Relaxed crystal structures

ScZn12 (I4/mmm), relaxed in PBE:
{"group": "I4/mmm", "cell": {"a": 8.778, "c": 5.182}, "sites": [["Sc", "2a", 0, 0, 0], ["Zn", "8f", 0.25, 0.25, 0.25], ["Zn", "8i", 0.3514, 0, 0], ["Zn", "8j", 0.2868, 0.5, 0]]}

ScFe4Al8 (I4/mmm), relaxed in PBE:
{"group": "I4/mmm", "cell": {"a": 8.607, "c": 4.986}, "sites": [["Sc", "2a", 0, 0, 0], ["Fe", "8f", 0.25, 0.25, 0.25], ["Al", "8i", 0.3365, 0, 0], ["Al", "8j", 0.2818, 0.5, 0]]}

CePd4Al8 (I4/mmm), relaxed in PBE:
{"group": "I4/mmm", "cell": {"a": 8.919, "c": 5.425}, "sites": [["Ce", "2a", 0, 0, 0], ["Pd", "8f", 0.25, 0.25, 0.25], ["Al", "8i", 0.3484, 0, 0], ["Al", "8j", 0.2786, 0.5, 0]]}

ScIr4Al8 (I4/mmm), relaxed in PBE:
{"group": "I4/mmm", "cell": {"a": 8.61, "c": 5.497}, "sites": [["Sc", "2a", 0, 0, 0], ["Ir", "8f", 0.25, 0.25, 0.25], ["Al", "8i", 0.3388, 0, 0], ["Al", "8j", 0.2776, 0.5, 0]]}

CaPd8Al4 (I4/mmm), relaxed in PBE:
{"group": "I4/mmm", "cell": {"a": 8.801, "c": 5.389}, "sites": [["Ca", "2a", 0, 0, 0], ["Al", "8f", 0.25, 0.25, 0.25], ["Pd", "8i", 0.3382, 0, 0], ["Pd", "8j", 0.2768, 0.5, 0]]}

PtBe12 (I4/mmm), relaxed in PBE:
{"group": "I4/mmm", "cell": {"a": 7.24, "c": 4.189}, "sites": [["Pt", "2a", 0, 0, 0], ["Be", "8f", 0.25, 0.25, 0.25], ["Be", "8i", 0.3488, 0, 0], ["Be", "8j", 0.2748, 0.5, 0]]}

CaNi4Pt4Al4 (I4/mmm), relaxed in PBE:
{"group": "I4/mmm", "cell": {"a": 8.538, "c": 5.183}, "sites": [["Ca", "2a", 0, 0, 0], ["Al", "8f", 0.25, 0.25, 0.25], ["Pt", "8i", 0.3398, 0, 0], ["Ni", "8j", 0.2799, 0.5, 0]]}

CaNi4Pt4Al4 (I4/mmm), relaxed in PBE:
{"group": "I4/mmm", "cell": {"a": 8.603, "c": 5.247}, "sites": [["Ca", "2a", 0, 0, 0], ["Al", "8f", 0.25, 0.25, 0.25], ["Ni", "8i", 0.3481, 0, 0], ["Pt", "8j", 0.2644, 0.5, 0]]}

YPt4Zn8 (I4/mmm), relaxed in PBE:
{"group": "I4/mmm", "cell": {"a": 8.786, "c": 5.488}, "sites": [["Y", "2a", 0, 0, 0], ["Pt", "8f", 0.25, 0.25, 0.25], ["Zn", "8i", 0.3469, 0, 0], ["Zn", "8j", 0.2844, 0.5, 0]]}

YNi4Al8 (I4/mmm), relaxed in PBE:
{"group": "I4/mmm", "cell": {"a": 8.6, "c": 5.102}, "sites": [["Y", "2a", 0, 0, 0], ["Ni", "8f", 0.25, 0.25, 0.25], ["Al", "8i", 0.3437, 0, 0], ["Al", "8j", 0.2777, 0.5, 0]]}

CaPt8Be4 (I4/mmm), relaxed in PBE:
{"group": "I4/mmm", "cell": {"a": 8.496, "c": 5.116}, "sites": [["Ca", "2a", 0, 0, 0], ["Be", "8f", 0.25, 0.25, 0.25], ["Pt", "8i", 0.3339, 0, 0], ["Pt", "8j", 0.2745, 0.5, 0]]}

ScRh4Al8 (I4/mmm), relaxed in PBE:
{"group": "I4/mmm", "cell": {"a": 8.602, "c": 5.455}, "sites": [["Sc", "2a", 0, 0, 0], ["Rh", "8f", 0.25, 0.25, 0.25], ["Al", "8i", 0.3374, 0, 0], ["Al", "8j", 0.277, 0.5, 0]]}

ZrRh4Al8 (I4/mmm), relaxed in PBE:
{"group": "I4/mmm", "cell": {"a": 8.603, "c": 5.425}, "sites": [["Zr", "2a", 0, 0, 0], ["Rh", "8f", 0.25, 0.25, 0.25], ["Al", "8i", 0.3371, 0, 0], ["Al", "8j", 0.279, 0.5, 0]]}

LiRh4Al8 (I4/mmm), relaxed in PBE:
{"group": "I4/mmm", "cell": {"a": 8.538, "c": 5.556}, "sites": [["Li", "2a", 0, 0, 0], ["Rh", "8f", 0.25, 0.25, 0.25], ["Al", "8i", 0.3258, 0, 0], ["Al", "8j", 0.2711, 0.5, 0]]}

ScRh4Al4Si4 (I4/mmm), relaxed in PBE:
{"group": "I4/mmm", "cell": {"a": 8.445, "c": 5.383}, "sites": [["Sc", "2a", 0, 0, 0], ["Rh", "8f", 0.25, 0.25, 0.25], ["Al", "8i", 0.3437, 0, 0], ["Si", "8j", 0.281, 0.5, 0]]}

ScRh4Al4Si4 (I4/mmm), relaxed in PBE:
{"group": "I4/mmm", "cell": {"a": 8.398, "c": 5.444}, "sites": [["Sc", "2a", 0, 0, 0], ["Rh", "8f", 0.25, 0.25, 0.25], ["Si", "8i", 0.342, 0, 0], ["Al", "8j", 0.2798, 0.5, 0]]}

YCu4Al8 (I4/mmm), relaxed in PBE:
{"group": "I4/mmm", "cell": {"a": 8.809, "c": 5.148}, "sites": [["Y", "2a", 0, 0, 0], ["Cu", "8f", 0.25, 0.25, 0.25], ["Al", "8i", 0.3477, 0, 0], ["Al", "8j", 0.2806, 0.5, 0]]}
